Relaxed surfaces of AsB3O6 (P212121)

Miller indices refer to the conventional cell with roughly a = 4.9 Å, b = 8.9 Å, c = 12.2 Å. A slab's termination, or an adsorbate's site, needn't be the most stable one. Unless it was free, the lattice is the bulk crystal's, which may come from another functional.

A (012) slab (12 As, 36 B and 72 O atoms), relaxed in r2SCAN with the first 78 atoms held:
120
Lattice="4.8644 0 0 0 21.5192 0 0 0 33.2696" pbc="T T F"
As 1.37 4.761 11.963
O 0.279 14.822 12.189
O 2.389 0.371 12.538
As 1.062 16.385 12.557
O 4.822 4.077 12.796
As 3.494 9.582 12.776
O 2.711 11.146 13.145
O 2.154 5.666 13.291
O 2.5 13.459 13.43
As 3.802 21.206 13.37
O 2.475 15.853 13.495
B 3.159 12.283 13.745
O 0.74 7.551 13.803
B 2.964 14.665 13.923
B 4.333 4.102 14.058
B 1.706 6.633 14.138
O 3.008 19.755 14.074
O 3.367 3.184 14.403
O 4.289 9.445 14.383
B 0.358 8.519 14.708
O 4.125 12.298 14.723
O 3.93 14.672 14.904
O 4.797 4.994 15.008
B 2.074 19.783 15.054
O 2.365 6.76 15.349
B 4.506 13.49 15.302
O 1.498 18.601 15.453
B 2.791 3.235 15.649
O 1.692 20.975 15.634
O 1.857 2.309 15.974
O 0.934 8.57 15.954
B 4.138 5.12 16.219
B 1.901 7.652 16.299
O 0.576 13.518 16.283
B 0.531 18.608 16.434
O 3.172 4.203 16.554
B 0.727 20.99 16.611
O 0.043 17.42 16.862
O 0.068 19.814 16.927
As 1.37 12.067 16.987
O 4.586 6.088 17.066
O 0.279 0.608 17.212
As 1.062 2.172 17.581
O 2.389 7.677 17.561
O 4.822 11.382 17.819
As 3.494 16.888 17.799
O 2.711 18.451 18.168
O 2.154 12.971 18.314
As 3.802 6.992 18.394
O 2.475 1.639 18.518
O 2.5 20.765 18.453
O 0.74 14.857 18.826
B 3.159 19.589 18.769
B 2.964 0.451 18.946
O 3.008 5.542 19.097
B 4.333 11.408 19.082
B 1.706 13.939 19.162
O 3.367 10.489 19.426
O 4.289 16.75 19.406
B 0.358 15.825 19.731
O 4.125 19.604 19.746
O 3.93 0.459 19.927
O 4.797 12.3 20.031
B 2.074 5.569 20.078
B 4.506 20.796 20.326
O 2.365 14.065 20.373
O 1.498 4.387 20.476
O 1.692 6.761 20.657
B 2.791 10.54 20.672
O 1.857 9.615 20.997
O 0.934 15.876 20.978
B 4.138 12.426 21.242
B 1.901 14.957 21.322
O 0.576 20.824 21.306
B 0.531 4.395 21.457
B 0.727 6.776 21.635
O 3.172 11.508 21.577
O 0.043 3.206 21.886
As 1.69 18.795 7.577
O 0.097 18.1 7.952
O 1.605 20.349 8.193
B 4.272 18.333 9.111
O 2.919 17.927 9.191
O 0.264 0.361 9.446
O 3.317 12.412 9.424
B 1.437 21.219 9.361
B 2.208 12.448 10.123
O 0.002 18.929 10.152
O 2.467 21.31 10.179
B 0.145 1.288 10.522
O 1.507 11.275 10.469
O 1.692 13.664 10.626
B 2.488 17.694 10.584
O 1.761 16.622 10.847
O 3.797 1.638 11.002
O 1.333 1.808 10.991
B 2.518 0.932 11.188
B 4.099 19.318 11.277
B 0.522 11.308 11.396
O 2.971 18.561 11.5
B 0.73 13.658 11.573
O 0.008 10.097 11.822
O 0.099 12.493 11.971
O 4.603 20.267 12.038
O 0.058 5.603 21.948
O 4.596 13.365 22.133
O 0.371 7.94 22.232
O 2.399 14.972 22.603
As 1.402 9.283 22.741
O 2.339 3.856 22.943
O 2.462 6.264 23.237
As 3.808 2.982 23.292
As 3.817 14.318 23.387
O 2.9 8.553 23.453
B 3.258 7.24 23.725
B 2.325 4.998 23.873
O 3.726 4.615 24.543
O 4.372 6.884 24.507
B 4.781 5.557 24.581
O 1.162 5.031 24.729

A (120) slab (16 As, 48 B and 96 O atoms), relaxed in r2SCAN with the first 70 atoms held:
160
Lattice="12.1923 0 0 0 13.1627 0 0 0 29.8027" pbc="T T F"
O 7.532 8.539 11.712
O 4.661 5.066 11.912
O 7.04 11.233 12.017
O 6.983 3.216 12.142
B 0.083 3.732 12.174
O 9.515 10.177 12.258
O 2.082 1.865 12.499
B 10.308 11.257 12.459
B 6.014 11.099 12.89
O 11.833 0.309 13.008
O 8.773 4.447 13.033
As 10.175 5.571 12.979
B 7.382 8.01 12.958
O 6.456 6.99 13.099
O 5.21 12.191 13.126
O 0.359 3.217 13.427
O 11.306 11.179 13.4
As 4.079 4.637 13.547
O 2.677 5.761 13.493
O 5.737 9.898 13.519
B 1.286 2.198 13.568
B 12.11 12.272 13.636
O 8.178 8.342 14.027
B 4.211 12.113 14.067
O 3.419 0.03 14.268
As 8.113 0.559 14.41
B 6.179 6.476 14.352
O 0.887 6.991 14.385
B 1.885 6.062 14.55
B 4.811 9.853 14.546
O 0.944 12.137 14.509
O 10.757 5.141 14.614
O 5.153 5.619 14.567
O 1.435 1.668 14.814
O 4.014 10.948 14.778
O 10.11 2.855 15.024
O 7.532 12.135 14.989
O 11.249 8.184 15.236
O 4.661 8.662 15.189
O 7.04 1.666 15.293
B 10.907 3.95 15.256
B 7.981 7.741 15.253
As 2.017 0.081 15.393
O 6.983 6.812 15.418
O 9.515 0.61 15.534
B 0.083 7.327 15.451
B 10.308 1.69 15.736
O 2.082 5.461 15.775
B 6.014 1.531 16.167
B 7.382 11.605 16.235
O 11.833 3.905 16.284
O 8.773 8.042 16.31
As 10.175 9.166 16.256
O 5.21 2.624 16.402
O 6.456 10.586 16.375
O 11.306 1.612 16.677
O 0.359 6.813 16.704
O 5.737 0.331 16.795
B 1.286 5.793 16.844
As 4.079 8.232 16.823
O 2.677 9.356 16.77
B 12.11 2.705 16.913
B 4.211 2.546 17.343
O 8.178 11.938 17.304
O 3.419 3.626 17.545
B 6.179 10.071 17.628
O 0.887 10.587 17.661
O 0.944 2.57 17.786
O 10.757 8.737 17.89
O 1.435 5.264 18.09
As 8.022 6.937 7.885
O 1.408 13.036 8.208
O 11.532 11.719 8.302
O 11.51 0.909 8.501
O 7.685 5.329 8.545
O 10.479 9.57 8.468
B 0.08 12.86 8.498
O 6.808 7.902 8.738
O 9.403 7.424 8.908
B 11.448 10.479 8.853
O 3.641 0.483 8.963
B 2.498 12.895 9.039
B 10.383 8.335 9.108
As 10.891 2.075 9.575
B 7.407 4.714 9.734
B 5.875 7.673 9.699
O 6.557 3.637 9.772
O 0.15 10.127 9.839
O 5.076 8.733 10.047
O 11.319 7.998 10.06
O 2.385 12.011 10.089
O 5.673 6.43 10.269
O 2.992 2.449 10.432
B 0.07 8.898 10.476
As 4.034 0.962 10.718
O 0.288 12.855 10.739
O 5.597 1.77 10.796
B 6.34 2.902 10.917
O 8.129 4.975 10.873
B 1.319 11.966 10.941
B 4.122 8.571 11.022
O 10.861 1.415 11.111
O 0.908 3.411 11.104
As 8.125 10.123 11.143
B 1.999 2.586 11.328
B 4.769 6.29 11.312
O 3.356 9.634 11.356
O 0.894 8.569 11.489
O 3.956 7.349 11.632
O 10.261 12.319 11.597
B 11.362 0.083 11.654
O 11.22 4.543 11.94
B 7.934 4.218 12.01
O 1.39 11.196 12.063
As 1.97 9.579 12.498
As 8.066 4.224 17.305
O 7.486 2.607 17.74
B 1.838 9.585 17.792
O 5.124 9.261 17.862
B 5.266 0.557 18.149
O 4.165 1.484 18.206
O 10.052 6.454 18.171
O 6.99 5.234 18.313
O 9.452 4.169 18.447
B 10.865 7.513 18.49
B 8.095 11.217 18.475
As 2.029 3.68 18.66
O 7.005 10.392 18.698
O 4.765 12.388 18.692
B 10.219 5.232 18.781
B 7.415 1.837 18.862
O 2.033 8.828 18.93
B 0.244 10.901 18.886
O 11.693 12.033 19.006
O 6.384 0.948 19.064
As 10.13 12.842 19.085
B 6.167 4.905 19.327
O 9.088 11.354 19.37
O 11.769 7.373 19.534
O 8.481 1.792 19.713
O 5.223 5.805 19.743
O 11.172 5.07 19.756
O 6.246 3.677 19.964
O 0.461 10.166 20.031
B 11.971 6.13 20.104
B 1.311 9.089 20.068
As 4.795 11.728 20.228
B 4.287 5.468 20.694
O 9.737 0.157 20.84
B 8.594 0.908 20.764
O 3.307 6.379 20.895
B 5.352 3.324 20.95
O 0.712 5.901 21.064
B 6.176 0.943 21.305
O 4.383 4.233 21.334
O 1.589 8.474 21.258
O 5.414 12.894 21.302
O 5.436 2.084 21.501
O 7.504 0.767 21.594
As 1.926 6.866 21.918
